Relaxed structures: Pnma Ni2Si(001) on P42/mnm MgF2(100)

3 cells of Ni2Si(001) on 4 of MgF2(100), with [1-10] along [001]; the film is strained by +4.9% and −2.8% in the plane and −0.4% along its normal. The learned potential PET-MAD placed the film on the substrate, for up to three pairs of terminations. DFT then relaxed up to 6 Å on each side of the interface, with the rest of the substrate held and the rest of the film rigid, and the same atoms of each slab alone.

The interface (64 F, 32 Mg, 48 Ni and 24 Si atoms), relaxed in r2SCAN+rVV10:
168
Lattice="6.0533 0 0 0 9.1727 0 0 0 46.08" pbc="T T F"
F 3.026 1.638 6.664
F 6.052 1.638 6.664
F 3.026 6.224 6.664
F 6.052 6.224 6.664
Mg 1.513 2.237 7.646
Mg 4.539 2.237 7.646
Mg 1.513 6.823 7.646
Mg 4.539 6.823 7.646
F 0 3.308 8.493
F 3.026 3.308 8.493
F 0 7.894 8.493
F 3.026 7.894 8.493
F 1.513 0.953 9.106
F 4.539 0.953 9.106
F 1.513 5.539 9.106
F 4.539 5.539 9.106
Mg 3.026 0.003 9.984
Mg 6.052 0.003 9.984
Mg 3.026 4.589 9.984
Mg 6.052 4.589 9.984
F 1.513 3.659 10.872
F 4.54 3.659 10.872
F 1.513 8.246 10.872
F 4.54 8.246 10.872
F 0 1.375 11.393
F 3.027 1.375 11.393
F 0 5.961 11.393
F 3.027 5.961 11.393
Mg 1.513 2.293 12.294
Mg 4.54 2.293 12.294
Mg 1.513 6.88 12.294
Mg 4.54 6.88 12.294
F 0 3.198 13.199
F 3.027 3.198 13.199
F 0 7.784 13.199
F 3.027 7.784 13.199
F 1.513 0.905 13.682
F 4.54 0.905 13.682
F 1.513 5.491 13.682
F 4.54 5.491 13.682
Mg 0 0 14.587
Mg 3.027 0 14.587
Mg 0 4.586 14.587
Mg 3.027 4.586 14.587
F 1.513 3.682 15.492
F 4.54 3.682 15.492
F 1.513 8.268 15.492
F 4.54 8.268 15.492
F 0 1.388 15.975
F 3.027 1.388 15.975
F 0 5.975 15.975
F 3.027 5.975 15.975
Mg 1.513 2.293 16.88
Mg 4.54 2.293 16.88
Mg 1.513 6.88 16.88
Mg 4.54 6.88 16.88
F 0 3.198 17.785
F 3.027 3.198 17.785
F 0 7.784 17.785
F 3.027 7.784 17.785
F 1.513 0.905 18.268
F 4.54 0.905 18.268
F 1.513 5.491 18.268
F 4.54 5.491 18.268
Mg 0 0 19.173
Mg 3.027 0 19.173
Mg 0 4.586 19.173
Mg 3.027 4.586 19.173
F 4.542 3.649 20.024
F 1.513 3.654 20.035
F 1.516 8.226 20.05
F 4.542 8.233 20.072
F 0.007 1.36 20.603
F 3.031 1.354 20.609
F 3.04 5.92 20.643
F 6.049 5.923 20.637
Mg 1.513 2.325 21.477
Mg 4.546 2.328 21.461
Mg 1.52 6.871 21.493
Mg 4.55 6.881 21.535
F 3.032 3.316 22.253
F 6.047 3.316 22.279
F 0.036 7.863 22.323
F 3.018 7.86 22.327
F 1.546 1.028 22.957
F 4.59 1.072 22.974
F 1.49 5.631 23.052
F 4.528 5.591 23.072
Mg 3.102 0.013 23.749
Mg 2.986 4.517 23.794
Mg 0.039 9.157 23.775
Mg 6.033 4.5 23.85
F 4.469 3.52 24.545
F 1.509 3.577 24.519
F 4.592 8.296 24.538
F 1.588 8.51 24.744
Ni 4.589 2.637 26.393
Ni 2.267 8.432 26.675
Ni 0.65 5.851 26.887
Si 4.174 0.539 27.089
Si 0.487 3.544 27.093
Si 2.792 6.263 27.069
Ni 2.256 1.958 27.43
Ni 4.514 4.94 27.428
Ni 6.051 8.332 27.487
Ni 5.941 1.595 28.22
Ni 2.178 4.409 28.295
Ni 3.882 7.779 28.332
Si 3.922 3.023 28.554
Si 1.668 0.146 28.661
Si 5.633 6.428 28.721
Ni 1.734 6.969 29.201
Ni 5.906 4.008 29.326
Ni 3.778 0.903 29.408
Ni 1.755 2.367 29.929
Ni 3.81 5.512 29.891
Ni 5.801 8.577 29.98
Si 5.722 1.698 30.53
Si 1.766 4.684 30.54
Si 3.743 7.751 30.584
Ni 3.928 3.12 30.866
Ni 6.004 6.108 30.916
Ni 1.957 9.154 30.908
Ni 4.287 0.445 31.805
Ni 0.246 3.503 31.779
Ni 2.264 6.552 31.762
Si 2.48 1.867 32.113
Si 4.498 4.925 32.113
Si 0.462 7.982 32.113
Ni 0.433 1.07 32.767
Ni 2.451 4.127 32.767
Ni 4.469 7.185 32.767
Ni 4.468 2.602 33.385
Ni 0.433 5.659 33.385
Ni 2.45 8.717 33.385
Si 4.496 0.341 34.04
Si 0.46 3.399 34.04
Si 2.478 6.457 34.04
Ni 2.271 1.958 34.382
Ni 4.288 5.015 34.382
Ni 0.253 8.073 34.382
Ni 6.002 1.524 35.241
Ni 1.967 4.582 35.241
Ni 3.984 7.639 35.241
Si 1.754 0.098 35.608
Si 3.772 3.156 35.608
Si 5.79 6.213 35.608
Ni 3.81 0.881 36.243
Ni 5.828 3.938 36.243
Ni 1.793 6.996 36.243
Ni 1.804 2.412 36.811
Ni 3.822 5.47 36.811
Ni 5.84 8.527 36.811
Si 5.776 1.658 37.489
Si 1.74 4.715 37.489
Si 3.758 7.773 37.489
Ni 4.012 3.02 37.89
Ni 6.029 6.078 37.89
Ni 1.994 9.135 37.89
Ni 4.275 0.473 38.717
Ni 0.24 3.531 38.717
Ni 2.258 6.589 38.717
Si 2.445 1.907 39.078
Si 4.463 4.965 39.078
Si 0.427 8.022 39.078
Ni 0.444 1.07 39.512
Ni 2.461 4.127 39.512
Ni 4.479 7.185 39.512

The strained slab of Pnma Ni2Si(001) alone (48 Ni and 24 Si atoms), relaxed in r2SCAN+rVV10:
72
Lattice="6.0533 0 0 0 9.1727 0 0 0 26.88" pbc="T T F"
Ni 2.452 8.835 6.951
Ni 0.303 5.492 7.125
Ni 4.616 2.877 7.211
Si 0.699 3.302 7.443
Si 4.446 0.546 7.463
Si 2.208 6.66 7.479
Ni 2.422 1.975 7.9
Ni 4.088 5.302 7.89
Ni 0.206 8.145 7.85
Ni 0.072 1.453 8.68
Ni 1.944 4.669 8.73
Ni 3.924 7.738 8.653
Si 1.815 0.065 9.051
Si 3.697 3.346 9.144
Si 5.696 6.326 9.092
Ni 5.816 3.974 9.657
Ni 3.865 0.945 9.756
Ni 1.772 7.02 9.793
Ni 1.794 2.462 10.337
Ni 3.793 5.521 10.394
Ni 5.816 8.539 10.352
Si 5.793 1.665 10.955
Si 1.721 4.732 10.987
Si 3.731 7.818 10.951
Ni 1.941 0.057 11.324
Ni 3.994 3.074 11.344
Ni 5.99 6.14 11.333
Ni 4.297 0.465 12.208
Ni 0.257 3.52 12.194
Ni 2.278 6.586 12.221
Si 2.487 1.892 12.542
Si 4.505 4.95 12.542
Si 0.469 8.007 12.542
Ni 0.44 1.094 13.196
Ni 2.458 4.152 13.196
Ni 4.476 7.209 13.196
Ni 4.475 2.626 13.814
Ni 0.439 5.684 13.814
Ni 2.457 8.741 13.814
Si 4.502 0.366 14.468
Si 0.467 3.424 14.468
Si 2.485 6.481 14.468
Ni 2.277 1.982 14.811
Ni 4.295 5.04 14.811
Ni 0.26 8.098 14.811
Ni 6.009 1.549 15.67
Ni 1.973 4.606 15.67
Ni 3.991 7.664 15.67
Si 1.761 0.123 16.036
Si 3.779 3.181 16.036
Si 5.797 6.238 16.036
Ni 3.817 0.906 16.672
Ni 5.835 3.963 16.672
Ni 1.799 7.021 16.672
Ni 1.811 2.437 17.239
Ni 3.829 5.495 17.239
Ni 5.847 8.552 17.239
Si 5.782 1.682 17.917
Si 1.747 4.74 17.917
Si 3.765 7.798 17.917
Ni 4.018 3.045 18.318
Ni 6.036 6.102 18.318
Ni 2.001 9.16 18.318
Ni 4.282 0.498 19.146
Ni 0.246 3.556 19.146
Ni 2.264 6.613 19.146
Si 2.452 1.932 19.507
Si 4.47 4.989 19.507
Si 0.434 8.047 19.507
Ni 0.45 1.095 19.94
Ni 2.468 4.152 19.94
Ni 4.486 7.21 19.94

The interface (64 F, 32 Mg, 48 Ni and 24 Si atoms), relaxed in r2SCAN+rVV10:
168
Lattice="6.0533 0 0 0 9.1727 0 0 0 46.08" pbc="T T F"
F 3.026 1.638 6.678
F 6.052 1.638 6.678
F 3.026 6.224 6.678
F 6.052 6.224 6.678
Mg 1.513 2.237 7.66
Mg 4.539 2.237 7.66
Mg 1.513 6.823 7.66
Mg 4.539 6.823 7.66
F 0 3.308 8.507
F 3.026 3.308 8.507
F 0 7.894 8.507
F 3.026 7.894 8.507
F 1.513 0.953 9.12
F 4.539 0.953 9.12
F 1.513 5.539 9.12
F 4.539 5.539 9.12
Mg 3.026 0.003 9.998
Mg 6.052 0.003 9.998
Mg 3.026 4.589 9.998
Mg 6.052 4.589 9.998
F 1.513 3.659 10.886
F 4.54 3.659 10.886
F 1.513 8.246 10.886
F 4.54 8.246 10.886
F 0 1.375 11.407
F 3.027 1.375 11.407
F 0 5.961 11.407
F 3.027 5.961 11.407
Mg 1.513 2.293 12.307
Mg 4.54 2.293 12.307
Mg 1.513 6.88 12.307
Mg 4.54 6.88 12.307
F 0 3.198 13.212
F 3.027 3.198 13.212
F 0 7.784 13.212
F 3.027 7.784 13.212
F 1.513 0.905 13.696
F 4.54 0.905 13.696
F 1.513 5.491 13.696
F 4.54 5.491 13.696
Mg 0 0 14.601
Mg 3.027 0 14.601
Mg 0 4.586 14.601
Mg 3.027 4.586 14.601
F 1.513 3.682 15.505
F 4.54 3.682 15.505
F 1.513 8.268 15.505
F 4.54 8.268 15.505
F 0 1.388 15.989
F 3.027 1.388 15.989
F 0 5.975 15.989
F 3.027 5.975 15.989
Mg 1.513 2.293 16.894
Mg 4.54 2.293 16.894
Mg 1.513 6.88 16.894
Mg 4.54 6.88 16.894
F 0 3.198 17.799
F 3.027 3.198 17.799
F 0 7.784 17.799
F 3.027 7.784 17.799
F 1.513 0.905 18.282
F 4.54 0.905 18.282
F 1.513 5.491 18.282
F 4.54 5.491 18.282
Mg 0 0 19.187
Mg 3.027 0 19.187
Mg 0 4.586 19.187
Mg 3.027 4.586 19.187
F 1.515 3.647 20.029
F 4.537 3.658 20.048
F 1.514 8.239 20.092
F 4.541 8.229 20.07
F 3.031 1.36 20.607
F 6.05 1.355 20.611
F 0.006 5.924 20.662
F 3.019 5.932 20.65
Mg 1.514 2.316 21.454
Mg 4.533 2.331 21.483
Mg 4.538 6.88 21.517
Mg 1.52 6.887 21.552
F 0.014 3.313 22.244
F 2.996 3.311 22.281
F 3.052 7.874 22.358
F 6.04 7.86 22.356
F 4.564 1.028 22.938
F 1.545 1.079 22.985
F 1.5 5.598 23.077
F 4.5 5.636 23.074
Mg 0.051 0.028 23.767
Mg 3.059 0.023 23.802
Mg 5.999 4.508 23.765
Mg 2.996 4.468 23.866
F 4.528 3.526 24.461
F 1.42 3.634 24.647
F 1.549 8.331 24.573
F 4.601 8.585 24.79
Ni 4.944 0.196 26.734
Ni 0.974 3.335 26.703
Ni 3.103 6.292 26.82
Si 3.185 1.677 27.019
Si 5.187 4.776 27.026
Si 1.273 7.713 27.068
Ni 1.156 0.832 27.637
Ni 3.176 3.931 27.695
Ni 5.253 7.019 27.712
Ni 5.159 2.432 28.098
Ni 1.143 5.486 28.139
Ni 3.144 8.513 28.213
Si 5.236 0.134 28.897
Si 1.196 3.162 28.876
Si 3.222 6.225 28.986
Ni 3.038 1.745 29.289
Ni 5.069 4.792 29.296
Ni 1.014 7.868 29.329
Ni 0.703 1.298 30.104
Ni 2.731 4.319 30.124
Ni 4.749 7.418 30.133
Si 4.566 2.903 30.455
Si 0.517 5.976 30.467
Si 2.523 9.053 30.485
Ni 4.581 0.657 31.113
Ni 0.546 3.708 31.105
Ni 2.557 6.778 31.138
Ni 2.558 2.18 31.759
Ni 4.575 5.24 31.754
Ni 0.537 8.306 31.774
Si 0.518 1.383 32.393
Si 2.536 4.441 32.393
Si 4.554 7.498 32.393
Ni 4.762 2.824 32.737
Ni 0.726 5.881 32.737
Ni 2.744 8.939 32.737
Ni 5.054 0.221 33.608
Ni 1.018 3.278 33.608
Ni 3.036 6.336 33.608
Si 3.244 1.661 33.951
Si 5.262 4.719 33.951
Si 1.227 7.777 33.951
Ni 1.198 0.864 34.605
Ni 3.216 3.921 34.605
Ni 5.233 6.979 34.605
Ni 5.238 2.394 35.185
Ni 1.202 5.451 35.185
Ni 3.22 8.509 35.185
Si 5.243 0.151 35.896
Si 1.208 3.209 35.896
Si 3.226 6.266 35.896
Ni 3.046 1.764 36.198
Ni 5.064 4.821 36.198
Ni 1.028 7.879 36.198
Ni 0.714 1.326 37.054
Ni 2.732 4.384 37.054
Ni 4.75 7.441 37.054
Si 4.594 2.932 37.378
Si 0.558 5.989 37.378
Si 2.576 9.047 37.378
Ni 4.623 0.676 38.209
Ni 0.587 3.734 38.209
Ni 2.605 6.792 38.209
Ni 2.562 2.229 38.612
Ni 4.58 5.287 38.612
Ni 0.544 8.345 38.612
Si 0.534 1.441 39.339
Si 2.552 4.498 39.339
Si 4.57 7.556 39.339
Ni 4.728 2.904 39.538
Ni 0.693 5.961 39.538
Ni 2.71 9.019 39.538

The strained slab of Pnma Ni2Si(001) alone (48 Ni and 24 Si atoms), relaxed in r2SCAN+rVV10:
72
Lattice="6.0533 0 0 0 9.1727 0 0 0 25.92" pbc="T T F"
Ni 5.019 0.244 6.576
Ni 0.984 3.302 6.576
Ni 3.002 6.359 6.576
Si 3.185 1.702 6.8
Si 5.203 4.759 6.8
Si 1.167 7.817 6.8
Ni 1.15 0.911 7.477
Ni 3.168 3.968 7.477
Ni 5.186 7.026 7.477
Ni 5.141 2.459 7.925
Ni 1.106 5.517 7.925
Ni 3.124 8.574 7.925
Si 5.207 0.161 8.733
Si 1.172 3.218 8.733
Si 3.19 6.276 8.733
Ni 3.022 1.783 9.085
Ni 5.039 4.841 9.085
Ni 1.004 7.898 9.085
Ni 0.691 1.327 9.915
Ni 2.709 4.385 9.915
Ni 4.726 7.442 9.915
Si 4.532 2.962 10.254
Si 0.497 6.019 10.254
Si 2.514 9.077 10.254
Ni 4.555 0.704 10.914
Ni 0.519 3.762 10.914
Ni 2.537 6.819 10.914
Ni 2.534 2.233 11.55
Ni 4.552 5.291 11.55
Ni 0.516 8.348 11.55
Si 0.494 1.435 12.184
Si 2.511 4.492 12.184
Si 4.529 7.55 12.184
Ni 4.737 2.875 12.527
Ni 0.702 5.933 12.527
Ni 2.72 8.99 12.527
Ni 5.029 0.272 13.399
Ni 0.994 3.33 13.399
Ni 3.012 6.388 13.399
Si 3.22 1.713 13.742
Si 5.238 4.771 13.742
Si 1.202 7.828 13.742
Ni 1.173 0.915 14.396
Ni 3.191 3.973 14.396
Ni 5.209 7.03 14.396
Ni 5.213 2.445 14.976
Ni 1.178 5.503 14.976
Ni 3.196 8.56 14.976
Si 5.219 0.203 15.686
Si 1.183 3.26 15.686
Si 3.201 6.318 15.686
Ni 3.022 1.815 15.989
Ni 5.039 4.873 15.989
Ni 1.004 7.93 15.989
Ni 0.69 1.378 16.844
Ni 2.708 4.435 16.844
Ni 4.725 7.493 16.844
Si 4.569 2.983 17.169
Si 0.534 6.041 17.169
Si 2.552 9.098 17.169
Ni 4.598 0.728 17.999
Ni 0.563 3.786 17.999
Ni 2.58 6.843 17.999
Ni 2.537 2.281 18.403
Ni 4.555 5.339 18.403
Ni 0.519 8.396 18.403
Si 0.51 1.492 19.129
Si 2.528 4.55 19.129
Si 4.546 7.607 19.129
Ni 4.704 2.955 19.329
Ni 0.668 6.013 19.329
Ni 2.686 9.07 19.329

The interface (64 F, 32 Mg, 48 Ni and 24 Si atoms), relaxed in r2SCAN+rVV10:
168
Lattice="6.0533 0 0 0 9.1727 0 0 0 46.08" pbc="T T F"
F 3.026 1.638 6.786
F 6.052 1.638 6.786
F 3.026 6.224 6.786
F 6.052 6.224 6.786
Mg 1.513 2.237 7.768
Mg 4.539 2.237 7.768
Mg 1.513 6.823 7.768
Mg 4.539 6.823 7.768
F 0 3.308 8.615
F 3.026 3.308 8.615
F 0 7.894 8.615
F 3.026 7.894 8.615
F 1.513 0.953 9.228
F 4.539 0.953 9.228
F 1.513 5.539 9.228
F 4.539 5.539 9.228
Mg 3.026 0.003 10.106
Mg 6.052 0.003 10.106
Mg 3.026 4.589 10.106
Mg 6.052 4.589 10.106
F 1.513 3.659 10.994
F 4.54 3.659 10.994
F 1.513 8.246 10.994
F 4.54 8.246 10.994
F 0 1.375 11.515
F 3.027 1.375 11.515
F 0 5.961 11.515
F 3.027 5.961 11.515
Mg 1.513 2.293 12.416
Mg 4.54 2.293 12.416
Mg 1.513 6.88 12.416
Mg 4.54 6.88 12.416
F 0 3.198 13.32
F 3.027 3.198 13.32
F 0 7.784 13.32
F 3.027 7.784 13.32
F 1.513 0.905 13.804
F 4.54 0.905 13.804
F 1.513 5.491 13.804
F 4.54 5.491 13.804
Mg 0 0 14.709
Mg 3.027 0 14.709
Mg 0 4.586 14.709
Mg 3.027 4.586 14.709
F 1.513 3.682 15.614
F 4.54 3.682 15.614
F 1.513 8.268 15.614
F 4.54 8.268 15.614
F 0 1.388 16.097
F 3.027 1.388 16.097
F 0 5.975 16.097
F 3.027 5.975 16.097
Mg 1.513 2.293 17.002
Mg 4.54 2.293 17.002
Mg 1.513 6.88 17.002
Mg 4.54 6.88 17.002
F 0 3.198 17.907
F 3.027 3.198 17.907
F 0 7.784 17.907
F 3.027 7.784 17.907
F 1.513 0.905 18.39
F 4.54 0.905 18.39
F 1.513 5.491 18.39
F 4.54 5.491 18.39
Mg 0 0 19.295
Mg 3.027 0 19.295
Mg 0 4.586 19.295
Mg 3.027 4.586 19.295
F 4.544 3.652 20.148
F 1.512 3.646 20.153
F 1.507 8.243 20.181
F 4.55 8.249 20.199
F 0.005 1.358 20.72
F 3.039 5.947 20.739
F 6.051 5.957 20.739
F 3.03 1.331 20.75
Mg 1.505 2.301 21.601
Mg 4.56 2.335 21.586
Mg 1.508 6.889 21.611
Mg 4.558 6.904 21.647
F 3.019 3.285 22.348
F 0.023 3.313 22.398
F 3.009 7.874 22.423
F 0.034 7.868 22.547
F 1.493 0.994 23.137
F 4.584 1.037 23.065
F 1.542 5.617 23.111
F 4.542 5.599 23.117
Mg 3.085 0.049 23.786
Mg 3.038 4.536 23.834
Mg 0.025 4.54 23.97
Mg 6.002 0.02 24.058
F 4.506 3.496 24.532
F 1.583 3.596 24.648
F 4.433 8.261 24.715
F 1.717 8.387 24.94
Si 5.958 5.733 26.493
Si 3.97 2.648 26.552
Si 1.467 9 26.638
Ni 1.961 4.156 26.796
Ni 4.028 7.072 26.836
Ni 5.792 1.208 26.85
Ni 2.196 1.675 27.579
Ni 4.275 4.628 27.624
Ni 0.146 7.662 27.71
Si 2.424 6.029 27.935
Si 0.366 3.065 27.957
Si 4.41 9.062 27.962
Ni 2.408 8.281 28.536
Ni 4.415 2.161 28.736
Ni 0.412 5.234 28.676
Ni 0.408 0.639 29.268
Ni 2.428 3.721 29.284
Ni 4.435 6.741 29.303
Si 2.454 1.438 29.883
Si 4.497 4.463 29.907
Si 0.442 7.543 29.945
Ni 0.25 3.04 30.248
Ni 2.249 6.128 30.234
Ni 4.263 9.16 30.23
Ni 3.943 2.628 31.145
Ni 5.973 5.671 31.135
Ni 1.938 8.75 31.107
Si 5.737 1.203 31.468
Si 1.715 4.267 31.467
Si 3.722 7.326 31.478
Ni 1.751 1.993 32.116
Ni 3.769 5.05 32.116
Ni 5.787 8.108 32.116
Ni 3.769 0.462 32.732
Ni 5.787 3.519 32.732
Ni 1.751 6.577 32.732
Si 3.74 2.724 33.387
Si 5.757 5.781 33.387
Si 1.722 8.839 33.387
Ni 5.966 1.106 33.731
Ni 1.93 4.164 33.731
Ni 3.948 7.221 33.731
Ni 2.228 1.543 34.59
Ni 4.246 4.601 34.59
Ni 0.21 7.658 34.59
Si 0.425 2.973 34.928
Si 2.443 6.03 34.928
Si 4.461 9.088 34.928
Ni 4.408 2.19 35.591
Ni 0.372 5.248 35.591
Ni 2.39 8.305 35.591
Ni 0.381 0.666 36.204
Ni 2.399 3.724 36.204
Ni 4.416 6.781 36.204
Si 2.451 1.434 36.845
Si 4.469 4.491 36.845
Si 0.433 7.549 36.845
Ni 4.237 0.023 37.141
Ni 0.201 3.08 37.141
Ni 2.219 6.138 37.141
Ni 3.903 2.659 38.085
Ni 5.921 5.717 38.085
Ni 1.886 8.774 38.085
Si 5.7 1.26 38.6
Si 1.664 4.317 38.6
Si 3.682 7.375 38.6
Ni 1.721 2.024 38.899
Ni 3.739 5.082 38.899
Ni 5.757 8.139 38.899
Ni 3.704 0.507 39.388
Ni 5.722 3.565 39.388
Ni 1.687 6.623 39.388

The strained slab of Pnma Ni2Si(001) alone (48 Ni and 24 Si atoms), relaxed in r2SCAN+rVV10:
72
Lattice="6.0533 0 0 0 9.1727 0 0 0 25.92" pbc="T T F"
Si 3.896 2.761 6.508
Si 5.913 5.822 6.508
Si 1.873 8.885 6.51
Ni 5.941 1.172 6.829
Ni 1.909 4.228 6.829
Ni 3.927 7.282 6.83
Ni 2.222 1.691 7.593
Ni 4.246 4.741 7.592
Ni 0.207 7.802 7.591
Si 4.422 0.005 7.931
Si 0.382 3.068 7.93
Si 2.408 6.119 7.934
Ni 4.432 2.235 8.663
Ni 0.399 5.296 8.662
Ni 2.416 8.351 8.661
Ni 0.421 0.709 9.266
Ni 2.439 3.768 9.268
Ni 4.457 6.823 9.268
Si 2.476 1.483 9.875
Si 4.496 4.539 9.874
Si 0.459 7.598 9.874
Ni 4.283 0.05 10.221
Ni 0.249 3.107 10.22
Ni 2.265 6.167 10.222
Ni 3.96 2.684 11.113
Ni 5.977 5.742 11.113
Ni 1.941 8.8 11.112
Si 5.753 1.262 11.45
Si 1.716 4.321 11.451
Si 3.735 7.378 11.451
Ni 1.764 2.042 12.095
Ni 3.782 5.1 12.095
Ni 5.8 8.158 12.095
Ni 3.782 0.511 12.711
Ni 5.8 3.569 12.711
Ni 1.764 6.626 12.711
Si 3.752 2.773 13.367
Si 5.77 5.831 13.367
Si 1.735 8.888 13.367
Ni 5.979 1.156 13.71
Ni 1.943 4.214 13.71
Ni 3.961 7.271 13.71
Ni 2.241 1.593 14.569
Ni 4.258 4.651 14.569
Ni 0.223 7.708 14.569
Si 0.438 3.022 14.907
Si 2.456 6.08 14.907
Si 4.474 9.137 14.907
Ni 4.421 2.24 15.57
Ni 0.385 5.298 15.57
Ni 2.403 8.355 15.57
Ni 0.394 0.716 16.183
Ni 2.412 3.773 16.183
Ni 4.429 6.831 16.183
Si 2.464 1.484 16.824
Si 4.481 4.541 16.824
Si 0.446 7.599 16.824
Ni 4.25 0.073 17.12
Ni 0.214 3.13 17.12
Ni 2.232 6.188 17.12
Ni 3.916 2.709 18.064
Ni 5.934 5.766 18.064
Ni 1.898 8.824 18.064
Si 5.713 1.309 18.579
Si 1.677 4.367 18.579
Si 3.695 7.425 18.579
Ni 1.734 2.074 18.878
Ni 3.752 5.131 18.878
Ni 5.769 8.189 18.878
Ni 3.717 0.557 19.367
Ni 5.735 3.615 19.367
Ni 1.7 6.672 19.367
